Relaxed structures from a DFT study of an adlayer of chd on Ir(111)

They can include metastable forms and reference structures, such as a clean host or a free molecule. Learned potentials proposed many of the starting structures, and made any amorphous part.

A slab (C6H8Ir96), relaxed in rev-vdW-DF2 with the first 64 atoms held:
110
Lattice="10.9144 0 0 -5.4572 9.4522 0 0 0 30" pbc="T T F"
Ir 1.364 0.788 6
Ir 4.093 0.788 6
Ir 6.822 0.788 6
Ir 9.55 0.788 6
Ir 0 3.151 6
Ir 2.729 3.151 6
Ir 5.457 3.151 6
Ir 8.186 3.151 6
Ir -1.364 5.514 6
Ir 1.364 5.514 6
Ir 4.093 5.514 6
Ir 6.822 5.514 6
Ir -2.729 7.877 6
Ir 0 7.877 6
Ir 2.729 7.877 6
Ir 5.457 7.877 6
Ir 0 0 8.228
Ir 2.729 0 8.228
Ir 5.457 0 8.228
Ir 8.186 0 8.228
Ir -1.364 2.363 8.228
Ir 1.364 2.363 8.228
Ir 4.093 2.363 8.228
Ir 6.822 2.363 8.228
Ir -2.729 4.726 8.228
Ir 0 4.726 8.228
Ir 2.729 4.726 8.228
Ir 5.457 4.726 8.228
Ir -4.093 7.089 8.228
Ir -1.364 7.089 8.228
Ir 1.364 7.089 8.228
Ir 4.093 7.089 8.228
Ir 0 1.575 10.456
Ir 2.729 1.575 10.456
Ir 5.457 1.575 10.456
Ir 8.186 1.575 10.456
Ir -1.364 3.938 10.456
Ir 1.364 3.938 10.456
Ir 4.093 3.938 10.456
Ir 6.822 3.938 10.456
Ir -2.729 6.301 10.456
Ir 0 6.301 10.456
Ir 2.729 6.301 10.456
Ir 5.457 6.301 10.456
Ir -4.093 8.665 10.456
Ir -1.364 8.665 10.456
Ir 1.364 8.665 10.456
Ir 4.093 8.665 10.456
Ir 1.364 0.788 12.684
Ir 4.093 0.788 12.684
Ir 6.822 0.788 12.684
Ir 9.55 0.788 12.684
Ir 0 3.151 12.684
Ir 2.729 3.151 12.684
Ir 5.457 3.151 12.684
Ir 8.186 3.151 12.684
Ir -1.364 5.514 12.684
Ir 1.364 5.514 12.684
Ir 4.093 5.514 12.684
Ir 6.822 5.514 12.684
Ir -2.729 7.877 12.684
Ir 0 7.877 12.684
Ir 2.729 7.877 12.684
Ir 5.457 7.877 12.684
Ir 0.007 0 14.904
Ir 8.196 0.013 14.9
Ir -1.366 2.38 14.907
Ir 1.363 2.363 14.896
Ir 4.103 2.362 14.888
Ir 6.831 2.376 14.912
Ir -0.016 4.715 14.907
Ir 2.733 4.723 14.902
Ir 5.485 4.715 14.926
Ir 8.184 4.723 14.938
Ir -4.077 7.071 14.912
Ir -1.371 7.073 14.907
Ir 1.363 7.082 14.889
Ir 4.112 7.081 14.908
Ir -2.725 9.444 14.892
Ir 0.005 9.447 14.895
Ir 5.448 1.546 17.069
Ir 8.199 1.533 17.064
Ir 0.02 1.565 17.083
Ir 2.738 1.565 17.077
Ir 1.379 3.928 17.08
Ir 4.065 3.918 17.068
Ir 0.053 6.313 17.055
Ir 2.742 6.299 17.079
Ir 5.454 6.312 17.078
Ir -4.078 8.67 17.077
Ir -1.35 8.675 17.077
Ir 1.382 8.655 17.076
Ir 4.104 8.663 17.081
Ir -1.334 3.952 17.173
Ir -2.687 6.327 17.176
Ir 6.782 3.906 17.259
C -1.932 4.401 19.192
C -2.233 5.878 19.224
H 5.614 6.102 19.222
C 7.779 3.559 19.266
C 6.462 4.101 19.41
H 7.929 2.493 19.481
H -1.322 6.445 19.473
H 5.682 3.386 19.689
H -1.089 4.058 19.812
C 6.258 5.506 19.935
C -3.352 6.253 20.191
H -3.521 7.341 20.177
H 5.643 5.462 20.852
H -2.997 5.998 21.21

A slab (C6H8Ir96), relaxed in rev-vdW-DF2 with the first 64 atoms held:
110
Lattice="10.9144 0 0 -5.4572 9.4522 0 0 0 30" pbc="T T F"
Ir 1.364 0.788 6
Ir 4.093 0.788 6
Ir 6.822 0.788 6
Ir 9.55 0.788 6
Ir 0 3.151 6
Ir 2.729 3.151 6
Ir 5.457 3.151 6
Ir 8.186 3.151 6
Ir -1.364 5.514 6
Ir 1.364 5.514 6
Ir 4.093 5.514 6
Ir 6.822 5.514 6
Ir -2.729 7.877 6
Ir 0 7.877 6
Ir 2.729 7.877 6
Ir 5.457 7.877 6
Ir 0 0 8.228
Ir 2.729 0 8.228
Ir 5.457 0 8.228
Ir 8.186 0 8.228
Ir -1.364 2.363 8.228
Ir 1.364 2.363 8.228
Ir 4.093 2.363 8.228
Ir 6.822 2.363 8.228
Ir -2.729 4.726 8.228
Ir 0 4.726 8.228
Ir 2.729 4.726 8.228
Ir 5.457 4.726 8.228
Ir -4.093 7.089 8.228
Ir -1.364 7.089 8.228
Ir 1.364 7.089 8.228
Ir 4.093 7.089 8.228
Ir 0 1.575 10.456
Ir 2.729 1.575 10.456
Ir 5.457 1.575 10.456
Ir 8.186 1.575 10.456
Ir -1.364 3.938 10.456
Ir 1.364 3.938 10.456
Ir 4.093 3.938 10.456
Ir 6.822 3.938 10.456
Ir -2.729 6.301 10.456
Ir 0 6.301 10.456
Ir 2.729 6.301 10.456
Ir 5.457 6.301 10.456
Ir -4.093 8.665 10.456
Ir -1.364 8.665 10.456
Ir 1.364 8.665 10.456
Ir 4.093 8.665 10.456
Ir 1.364 0.788 12.684
Ir 4.093 0.788 12.684
Ir 6.822 0.788 12.684
Ir 9.55 0.788 12.684
Ir 0 3.151 12.684
Ir 2.729 3.151 12.684
Ir 5.457 3.151 12.684
Ir 8.186 3.151 12.684
Ir -1.364 5.514 12.684
Ir 1.364 5.514 12.684
Ir 4.093 5.514 12.684
Ir 6.822 5.514 12.684
Ir -2.729 7.877 12.684
Ir 0 7.877 12.684
Ir 2.729 7.877 12.684
Ir 5.457 7.877 12.684
Ir 1.367 2.354 14.894
Ir 4.095 2.36 14.898
Ir 6.821 2.371 14.894
Ir 9.551 2.359 14.898
Ir -2.731 4.743 14.909
Ir -0.002 4.724 14.894
Ir 2.741 4.728 14.896
Ir 5.467 4.749 14.921
Ir -4.085 7.087 14.937
Ir -1.377 7.078 14.911
Ir 1.366 7.085 14.902
Ir 4.118 7.079 14.918
Ir -5.441 9.432 14.911
Ir -2.738 9.436 14.915
Ir -0.009 9.441 14.895
Ir 2.737 9.442 14.898
Ir 0.003 1.589 17.071
Ir 2.739 1.582 17.079
Ir 5.462 1.559 17.079
Ir 8.189 1.565 17.075
Ir -1.342 3.914 17.073
Ir 1.375 3.929 17.078
Ir 4.086 3.924 17.08
Ir 6.824 3.884 17.053
Ir 0.021 6.289 17.077
Ir 2.722 6.284 17.079
Ir -1.343 8.662 17.07
Ir 1.36 8.659 17.08
Ir 4.054 8.675 17.054
Ir -2.693 6.277 17.18
Ir -4.089 8.687 17.176
Ir 5.473 6.296 17.273
C -3.091 6.029 19.266
C 6.331 5.97 19.308
C 5.617 7.204 19.309
C -4.505 8.47 19.264
H -2.656 5.052 19.52
H -5.136 9.334 19.515
H 5.853 5.078 19.723
H 4.605 7.233 19.723
H -1.436 7.266 19.891
H -2.607 9.291 19.885
C -2.493 7.117 20.161
C -3.264 8.451 20.159
H -2.487 6.708 21.189
H -3.612 8.664 21.188

A slab (C12H16Ir96), relaxed in rev-vdW-DF2 with the first 64 atoms held:
124
Lattice="10.9144 0 0 -5.4572 9.4522 0 0 0 30" pbc="T T F"
Ir 1.364 0.788 6
Ir 4.093 0.788 6
Ir 6.822 0.788 6
Ir 9.55 0.788 6
Ir 0 3.151 6
Ir 2.729 3.151 6
Ir 5.457 3.151 6
Ir 8.186 3.151 6
Ir -1.364 5.514 6
Ir 1.364 5.514 6
Ir 4.093 5.514 6
Ir 6.822 5.514 6
Ir -2.729 7.877 6
Ir 0 7.877 6
Ir 2.729 7.877 6
Ir 5.457 7.877 6
Ir 0 0 8.228
Ir 2.729 0 8.228
Ir 5.457 0 8.228
Ir 8.186 0 8.228
Ir -1.364 2.363 8.228
Ir 1.364 2.363 8.228
Ir 4.093 2.363 8.228
Ir 6.822 2.363 8.228
Ir -2.729 4.726 8.228
Ir 0 4.726 8.228
Ir 2.729 4.726 8.228
Ir 5.457 4.726 8.228
Ir -4.093 7.089 8.228
Ir -1.364 7.089 8.228
Ir 1.364 7.089 8.228
Ir 4.093 7.089 8.228
Ir 0 1.575 10.456
Ir 2.729 1.575 10.456
Ir 5.457 1.575 10.456
Ir 8.186 1.575 10.456
Ir -1.364 3.938 10.456
Ir 1.364 3.938 10.456
Ir 4.093 3.938 10.456
Ir 6.822 3.938 10.456
Ir -2.729 6.301 10.456
Ir 0 6.301 10.456
Ir 2.729 6.301 10.456
Ir 5.457 6.301 10.456
Ir -4.093 8.665 10.456
Ir -1.364 8.665 10.456
Ir 1.364 8.665 10.456
Ir 4.093 8.665 10.456
Ir 1.364 0.788 12.684
Ir 4.093 0.788 12.684
Ir 6.822 0.788 12.684
Ir 9.55 0.788 12.684
Ir 0 3.151 12.684
Ir 2.729 3.151 12.684
Ir 5.457 3.151 12.684
Ir 8.186 3.151 12.684
Ir -1.364 5.514 12.684
Ir 1.364 5.514 12.684
Ir 4.093 5.514 12.684
Ir 6.822 5.514 12.684
Ir -2.729 7.877 12.684
Ir 0 7.877 12.684
Ir 2.729 7.877 12.684
Ir 5.457 7.877 12.684
Ir 0.004 0.003 14.93
Ir 2.722 0.009 14.925
Ir 5.459 0.018 14.902
Ir -1.35 2.341 14.91
Ir 1.38 2.342 14.925
Ir 4.103 2.364 14.923
Ir 6.821 2.353 14.904
Ir 0.011 4.707 14.894
Ir 2.74 4.708 14.9
Ir 5.443 4.715 14.923
Ir 8.181 4.719 14.901
Ir -4.092 7.109 14.903
Ir -1.365 7.097 14.881
Ir 1.369 7.09 14.879
Ir 4.104 7.092 14.893
Ir 2.756 9.441 14.919
Ir 2.697 6.298 17.044
Ir 5.482 6.293 17.042
Ir 2.812 1.554 17.139
Ir 8.191 1.58 17.065
Ir -1.355 3.942 17.073
Ir 6.854 3.944 17.065
Ir 1.336 3.961 17.057
Ir -2.709 6.29 17.074
Ir -0.003 6.291 17.068
Ir -1.349 8.613 17.053
Ir 1.346 8.63 17.055
Ir 5.511 1.545 17.182
Ir 0.005 1.593 17.183
Ir 4.054 8.617 17.239
Ir -4.07 8.69 17.178
Ir 4.097 3.995 17.252
C 0.324 1.153 19.245
C 4.958 1.435 19.244
C 3.506 1.826 19.167
C 3.288 3.28 19.242
C 5.1 8.22 19.247
C -4.69 9.161 19.197
H 8.172 1.076 19.27
H 6.524 4.046 19.282
H 2.263 3.628 19.439
C 4.356 4.221 19.401
H 5.346 7.163 19.422
C 3.739 8.638 19.392
H 5.045 0.371 19.514
H 1.144 1.808 19.544
H 3.022 7.846 19.634
H 4.042 5.234 19.675
H 2.843 1.225 19.806
H -3.829 8.877 19.825
C 8.865 0.541 19.968
C 5.683 3.777 19.975
C 10.093 1.403 20.221
H -1.092 2.471 20.219
C 5.717 2.282 20.264
H 6.753 1.945 20.372
H 8.284 0.403 20.898
H 5.893 4.354 20.894
H -0.428 1.173 21.233
H 5.224 2.105 21.243

A slab (C12H16Ir96), relaxed in rev-vdW-DF2 with the first 64 atoms held:
124
Lattice="10.9144 0 0 -5.4572 9.4522 0 0 0 30" pbc="T T F"
Ir 1.364 0.788 6
Ir 4.093 0.788 6
Ir 6.822 0.788 6
Ir 9.55 0.788 6
Ir 0 3.151 6
Ir 2.729 3.151 6
Ir 5.457 3.151 6
Ir 8.186 3.151 6
Ir -1.364 5.514 6
Ir 1.364 5.514 6
Ir 4.093 5.514 6
Ir 6.822 5.514 6
Ir -2.729 7.877 6
Ir 0 7.877 6
Ir 2.729 7.877 6
Ir 5.457 7.877 6
Ir 0 0 8.228
Ir 2.729 0 8.228
Ir 5.457 0 8.228
Ir 8.186 0 8.228
Ir -1.364 2.363 8.228
Ir 1.364 2.363 8.228
Ir 4.093 2.363 8.228
Ir 6.822 2.363 8.228
Ir -2.729 4.726 8.228
Ir 0 4.726 8.228
Ir 2.729 4.726 8.228
Ir 5.457 4.726 8.228
Ir -4.093 7.089 8.228
Ir -1.364 7.089 8.228
Ir 1.364 7.089 8.228
Ir 4.093 7.089 8.228
Ir 0 1.575 10.456
Ir 2.729 1.575 10.456
Ir 5.457 1.575 10.456
Ir 8.186 1.575 10.456
Ir -1.364 3.938 10.456
Ir 1.364 3.938 10.456
Ir 4.093 3.938 10.456
Ir 6.822 3.938 10.456
Ir -2.729 6.301 10.456
Ir 0 6.301 10.456
Ir 2.729 6.301 10.456
Ir 5.457 6.301 10.456
Ir -4.093 8.665 10.456
Ir -1.364 8.665 10.456
Ir 1.364 8.665 10.456
Ir 4.093 8.665 10.456
Ir 1.364 0.788 12.684
Ir 4.093 0.788 12.684
Ir 6.822 0.788 12.684
Ir 9.55 0.788 12.684
Ir 0 3.151 12.684
Ir 2.729 3.151 12.684
Ir 5.457 3.151 12.684
Ir 8.186 3.151 12.684
Ir -1.364 5.514 12.684
Ir 1.364 5.514 12.684
Ir 4.093 5.514 12.684
Ir 6.822 5.514 12.684
Ir -2.729 7.877 12.684
Ir 0 7.877 12.684
Ir 2.729 7.877 12.684
Ir 5.457 7.877 12.684
Ir 5.466 0.033 14.944
Ir -1.345 2.341 14.922
Ir 1.363 2.351 14.899
Ir 4.102 2.361 14.912
Ir 6.824 2.355 14.918
Ir 0 4.722 14.878
Ir 2.748 4.717 14.907
Ir 5.465 4.7 14.915
Ir 8.172 4.708 14.913
Ir -4.094 7.092 14.896
Ir -1.362 7.088 14.887
Ir 1.37 7.094 14.894
Ir 4.103 7.092 14.903
Ir -5.454 9.449 14.927
Ir -2.73 9.444 14.887
Ir 2.743 9.449 14.898
Ir 2.733 1.549 17.022
Ir 1.352 3.964 17.047
Ir 5.468 6.267 17.04
Ir 8.216 1.538 17.054
Ir -1.346 3.965 17.058
Ir -2.71 6.294 17.071
Ir 0.005 6.298 17.07
Ir 2.72 6.297 17.073
Ir -1.356 8.635 17.071
Ir 1.378 8.639 17.076
Ir 4.063 3.946 17.168
Ir 6.844 3.93 17.164
Ir -4.08 8.617 17.159
Ir 4.093 8.614 17.193
Ir 0.019 1.62 17.273
Ir 5.454 1.566 17.312
H 8.556 1.479 19.242
C 3.951 3.459 19.244
C 4.761 8.431 19.224
C -4.719 8.896 19.179
C 0.875 0.907 19.255
C 4.679 2.157 19.3
C 6.103 2.212 19.336
C 6.766 3.549 19.274
C -0.241 1.784 19.434
H 1.88 1.3 19.451
H 2.881 3.335 19.468
H 4.724 7.357 19.462
H 7.82 3.487 19.568
H 4.185 1.284 19.742
H -0.003 2.814 19.716
H 6.33 5.63 19.65
H 6.634 1.372 19.792
H -4.004 8.339 19.806
C 9.367 1.252 19.979
C 6.07 4.651 20.089
H 4.023 5.446 20.087
C 4.547 4.484 20.208
C 3.918 9.202 20.235
H 2.889 8.807 20.258
H 9.095 1.809 20.894
H 6.513 4.651 21.103
H 4.304 4.13 21.23
H 4.358 9.014 21.238

A slab (C12H16Ir96), relaxed in rev-vdW-DF2 with the first 64 atoms held:
124
Lattice="10.9144 0 0 -5.4572 9.4522 0 0 0 30" pbc="T T F"
Ir 1.364 0.788 6
Ir 4.093 0.788 6
Ir 6.822 0.788 6
Ir 9.55 0.788 6
Ir 0 3.151 6
Ir 2.729 3.151 6
Ir 5.457 3.151 6
Ir 8.186 3.151 6
Ir -1.364 5.514 6
Ir 1.364 5.514 6
Ir 4.093 5.514 6
Ir 6.822 5.514 6
Ir -2.729 7.877 6
Ir 0 7.877 6
Ir 2.729 7.877 6
Ir 5.457 7.877 6
Ir 0 0 8.228
Ir 2.729 0 8.228
Ir 5.457 0 8.228
Ir 8.186 0 8.228
Ir -1.364 2.363 8.228
Ir 1.364 2.363 8.228
Ir 4.093 2.363 8.228
Ir 6.822 2.363 8.228
Ir -2.729 4.726 8.228
Ir 0 4.726 8.228
Ir 2.729 4.726 8.228
Ir 5.457 4.726 8.228
Ir -4.093 7.089 8.228
Ir -1.364 7.089 8.228
Ir 1.364 7.089 8.228
Ir 4.093 7.089 8.228
Ir 0 1.575 10.456
Ir 2.729 1.575 10.456
Ir 5.457 1.575 10.456
Ir 8.186 1.575 10.456
Ir -1.364 3.938 10.456
Ir 1.364 3.938 10.456
Ir 4.093 3.938 10.456
Ir 6.822 3.938 10.456
Ir -2.729 6.301 10.456
Ir 0 6.301 10.456
Ir 2.729 6.301 10.456
Ir 5.457 6.301 10.456
Ir -4.093 8.665 10.456
Ir -1.364 8.665 10.456
Ir 1.364 8.665 10.456
Ir 4.093 8.665 10.456
Ir 1.364 0.788 12.684
Ir 4.093 0.788 12.684
Ir 6.822 0.788 12.684
Ir 9.55 0.788 12.684
Ir 0 3.151 12.684
Ir 2.729 3.151 12.684
Ir 5.457 3.151 12.684
Ir 8.186 3.151 12.684
Ir -1.364 5.514 12.684
Ir 1.364 5.514 12.684
Ir 4.093 5.514 12.684
Ir 6.822 5.514 12.684
Ir -2.729 7.877 12.684
Ir 0 7.877 12.684
Ir 2.729 7.877 12.684
Ir 5.457 7.877 12.684
Ir 0.009 0.004 14.93
Ir 1.358 2.344 14.913
Ir 4.087 2.338 14.892
Ir -1.34 2.359 14.912
Ir 6.836 2.354 14.898
Ir -2.717 4.747 14.914
Ir 0.008 4.731 14.894
Ir 2.736 4.725 14.882
Ir 5.469 4.736 14.88
Ir -4.07 7.11 14.925
Ir -1.359 7.087 14.934
Ir 1.358 7.087 14.891
Ir 4.11 7.105 14.897
Ir -2.725 9.426 14.947
Ir -0.015 9.431 14.911
Ir 2.741 9.448 14.897
Ir 5.464 6.251 17.048
Ir 1.396 8.687 17.031
Ir 2.773 1.599 17.067
Ir 5.461 1.585 17.072
Ir 8.173 1.59 17.06
Ir 1.403 3.945 17.058
Ir 4.111 3.929 17.069
Ir 6.815 3.927 17.07
Ir -1.358 3.96 17.052
Ir 2.764 6.275 17.051
Ir 4.065 8.63 17.148
Ir -2.723 6.286 17.179
Ir 0.069 6.274 17.162
Ir -4.15 8.66 17.163
Ir -0.003 1.638 17.268
Ir -1.337 8.64 17.295
H 8.341 1.613 19.206
C 0.28 6.771 19.226
C 4.581 8.496 19.208
C -4.903 8.959 19.183
C 0.707 0.968 19.271
C -2.531 6.623 19.284
C -1.885 7.974 19.337
C -0.465 8.06 19.28
C -0.411 1.849 19.408
H 1.353 6.918 19.421
H 1.707 1.356 19.506
H -1.952 4.549 19.501
H 4.536 7.426 19.47
H -3.574 6.661 19.624
H -0.172 2.877 19.691
H 0.027 8.945 19.7
H -2.418 8.802 19.809
C 9.173 1.34 19.919
H -4.242 8.399 19.858
C -1.788 5.505 20.038
H 0.292 4.83 20.17
C -0.289 5.764 20.22
H 2.668 8.905 20.153
C 3.702 9.288 20.171
H 8.908 1.894 20.838
H -2.264 5.371 21.027
H -0.113 6.184 21.23
H 4.092 9.101 21.193

A slab (C12H16Ir96), relaxed in rev-vdW-DF2 with the first 64 atoms held:
124
Lattice="10.9144 0 0 -5.4572 9.4522 0 0 0 30" pbc="T T F"
Ir 1.364 0.788 6
Ir 4.093 0.788 6
Ir 6.822 0.788 6
Ir 9.55 0.788 6
Ir 0 3.151 6
Ir 2.729 3.151 6
Ir 5.457 3.151 6
Ir 8.186 3.151 6
Ir -1.364 5.514 6
Ir 1.364 5.514 6
Ir 4.093 5.514 6
Ir 6.822 5.514 6
Ir -2.729 7.877 6
Ir 0 7.877 6
Ir 2.729 7.877 6
Ir 5.457 7.877 6
Ir 0 0 8.228
Ir 2.729 0 8.228
Ir 5.457 0 8.228
Ir 8.186 0 8.228
Ir -1.364 2.363 8.228
Ir 1.364 2.363 8.228
Ir 4.093 2.363 8.228
Ir 6.822 2.363 8.228
Ir -2.729 4.726 8.228
Ir 0 4.726 8.228
Ir 2.729 4.726 8.228
Ir 5.457 4.726 8.228
Ir -4.093 7.089 8.228
Ir -1.364 7.089 8.228
Ir 1.364 7.089 8.228
Ir 4.093 7.089 8.228
Ir 0 1.575 10.456
Ir 2.729 1.575 10.456
Ir 5.457 1.575 10.456
Ir 8.186 1.575 10.456
Ir -1.364 3.938 10.456
Ir 1.364 3.938 10.456
Ir 4.093 3.938 10.456
Ir 6.822 3.938 10.456
Ir -2.729 6.301 10.456
Ir 0 6.301 10.456
Ir 2.729 6.301 10.456
Ir 5.457 6.301 10.456
Ir -4.093 8.665 10.456
Ir -1.364 8.665 10.456
Ir 1.364 8.665 10.456
Ir 4.093 8.665 10.456
Ir 1.364 0.788 12.684
Ir 4.093 0.788 12.684
Ir 6.822 0.788 12.684
Ir 9.55 0.788 12.684
Ir 0 3.151 12.684
Ir 2.729 3.151 12.684
Ir 5.457 3.151 12.684
Ir 8.186 3.151 12.684
Ir -1.364 5.514 12.684
Ir 1.364 5.514 12.684
Ir 4.093 5.514 12.684
Ir 6.822 5.514 12.684
Ir -2.729 7.877 12.684
Ir 0 7.877 12.684
Ir 2.729 7.877 12.684
Ir 5.457 7.877 12.684
Ir 2.727 0.004 14.933
Ir -1.344 2.339 14.896
Ir 1.388 2.338 14.921
Ir 4.086 2.346 14.891
Ir 6.82 2.345 14.893
Ir -2.716 4.736 14.878
Ir 0.012 4.732 14.892
Ir 2.737 4.731 14.894
Ir 5.468 4.734 14.88
Ir -4.084 7.118 14.9
Ir -1.355 7.113 14.899
Ir 1.386 7.104 14.92
Ir 4.092 7.096 14.912
Ir -0.002 9.437 14.926
Ir 2.735 9.432 14.922
Ir 5.45 9.425 14.961
Ir 4.141 3.944 17.034
Ir 5.515 6.271 17.042
Ir -0.01 1.592 17.076
Ir 5.505 1.607 17.051
Ir 8.197 1.615 17.058
Ir -1.351 3.935 17.073
Ir 6.845 3.938 17.066
Ir 1.348 3.961 17.057
Ir 2.749 6.247 17.147
Ir -2.703 6.263 17.052
Ir -0.002 6.283 17.065
Ir 2.742 1.644 17.229
Ir -4.075 8.642 17.198
Ir -1.375 8.633 17.156
Ir 1.364 8.663 17.153
Ir 4.088 8.644 17.3
C 3.647 0.999 19.205
C 3.224 6.354 19.223
C -1.996 8.99 19.174
H 0.407 1.709 19.329
C 3.954 7.651 19.276
C -3.446 8.579 19.268
C 1.687 8.72 19.272
C 3.173 8.845 19.329
H 4.67 1.37 19.374
C 2.566 1.925 19.377
H 3.907 5.518 19.437
H 0.198 7.156 19.483
H -3.511 7.515 19.548
H 6.669 0.203 19.599
H 2.859 2.953 19.614
H 4.961 7.64 19.693
H 9.058 0.302 19.763
H -1.305 8.436 19.825
C 1.269 1.466 20.003
C 1.095 7.511 20.023
H 1.515 5.378 20.127
C 2.058 6.334 20.201
C -4.177 9.428 20.312
H -5.201 9.082 20.497
H 1.082 2.053 20.921
H 0.742 7.851 21.015
H 2.501 6.372 21.217
H -3.63 9.274 21.265

A slab (C18H24Ir96), relaxed in rev-vdW-DF2 with the first 64 atoms held:
138
Lattice="10.9144 0 0 -5.4572 9.4522 0 0 0 30" pbc="T T F"
Ir 1.364 0.788 6
Ir 4.093 0.788 6
Ir 6.822 0.788 6
Ir 9.55 0.788 6
Ir 0 3.151 6
Ir 2.729 3.151 6
Ir 5.457 3.151 6
Ir 8.186 3.151 6
Ir -1.364 5.514 6
Ir 1.364 5.514 6
Ir 4.093 5.514 6
Ir 6.822 5.514 6
Ir -2.729 7.877 6
Ir 0 7.877 6
Ir 2.729 7.877 6
Ir 5.457 7.877 6
Ir 0 0 8.228
Ir 2.729 0 8.228
Ir 5.457 0 8.228
Ir 8.186 0 8.228
Ir -1.364 2.363 8.228
Ir 1.364 2.363 8.228
Ir 4.093 2.363 8.228
Ir 6.822 2.363 8.228
Ir -2.729 4.726 8.228
Ir 0 4.726 8.228
Ir 2.729 4.726 8.228
Ir 5.457 4.726 8.228
Ir -4.093 7.089 8.228
Ir -1.364 7.089 8.228
Ir 1.364 7.089 8.228
Ir 4.093 7.089 8.228
Ir 0 1.575 10.456
Ir 2.729 1.575 10.456
Ir 5.457 1.575 10.456
Ir 8.186 1.575 10.456
Ir -1.364 3.938 10.456
Ir 1.364 3.938 10.456
Ir 4.093 3.938 10.456
Ir 6.822 3.938 10.456
Ir -2.729 6.301 10.456
Ir 0 6.301 10.456
Ir 2.729 6.301 10.456
Ir 5.457 6.301 10.456
Ir -4.093 8.665 10.456
Ir -1.364 8.665 10.456
Ir 1.364 8.665 10.456
Ir 4.093 8.665 10.456
Ir 1.364 0.788 12.684
Ir 4.093 0.788 12.684
Ir 6.822 0.788 12.684
Ir 9.55 0.788 12.684
Ir 0 3.151 12.684
Ir 2.729 3.151 12.684
Ir 5.457 3.151 12.684
Ir 8.186 3.151 12.684
Ir -1.364 5.514 12.684
Ir 1.364 5.514 12.684
Ir 4.093 5.514 12.684
Ir 6.822 5.514 12.684
Ir -2.729 7.877 12.684
Ir 0 7.877 12.684
Ir 2.729 7.877 12.684
Ir 5.457 7.877 12.684
Ir 5.454 0.013 14.942
Ir 1.361 2.342 14.887
Ir -1.36 2.358 14.894
Ir 4.107 2.362 14.887
Ir 6.82 2.36 14.924
Ir 2.744 4.715 14.885
Ir 5.481 4.709 14.916
Ir 8.183 4.727 14.937
Ir -0.007 4.755 14.907
Ir -4.072 7.083 14.917
Ir -1.363 7.077 14.922
Ir 1.368 7.088 14.884
Ir 4.118 7.094 14.899
Ir -2.721 9.42 14.9
Ir 2.744 9.438 14.916
Ir 5.46 9.443 14.917
Ir 2.735 1.559 17.003
Ir 8.218 1.558 17.049
Ir 1.374 3.916 17.023
Ir 2.775 6.283 17.031
Ir 5.477 6.265 17.047
Ir 1.396 8.66 17.043
Ir -1.344 3.918 17.055
Ir 4.063 3.949 17.142
Ir -1.395 8.638 17.133
Ir -4.091 8.702 17.135
Ir 0.018 1.611 17.184
Ir 6.828 3.925 17.192
Ir -2.707 6.272 17.231
Ir 0.09 6.267 17.209
Ir 5.444 1.575 17.281
Ir 4.074 8.624 17.281
C 0.473 1.179 19.228
C 3.854 3.465 19.204
C 0.03 7.468 19.163
C -1.365 7.933 19.159
C 5.122 8.279 19.247
C -4.624 9.17 19.16
H 8.42 1.294 19.272
C 4.535 2.143 19.256
C 5.96 2.131 19.32
C 6.667 3.449 19.289
C 0.411 6.099 19.348
C -2.348 6.79 19.288
H 0.811 8.243 19.284
H 2.776 3.364 19.403
H -0.675 4.248 19.395
H 5.321 7.218 19.443
C 3.787 8.758 19.434
H 1.368 1.771 19.48
H 1.477 5.926 19.537
H 7.714 3.328 19.598
H -3.323 7.16 19.621
H 3.984 1.288 19.66
H 3.054 8.001 19.733
H 6.442 1.283 19.814
H -1.551 8.799 19.821
H -3.78 8.882 19.806
H 6.341 5.503 19.859
C 9.016 0.691 19.999
C -0.528 5.142 20.039
H 4.02 5.467 19.985
C 4.451 4.471 20.181
C 5.986 4.513 20.168
C -0.603 1.436 20.281
C -1.868 5.787 20.34
H -0.803 2.509 20.397
H -2.617 5.015 20.537
H 8.397 0.623 20.913
H -0.056 4.773 20.97
H 4.106 4.182 21.194
H 6.348 4.367 21.205
H -0.193 1.083 21.252
H -1.775 6.37 21.282
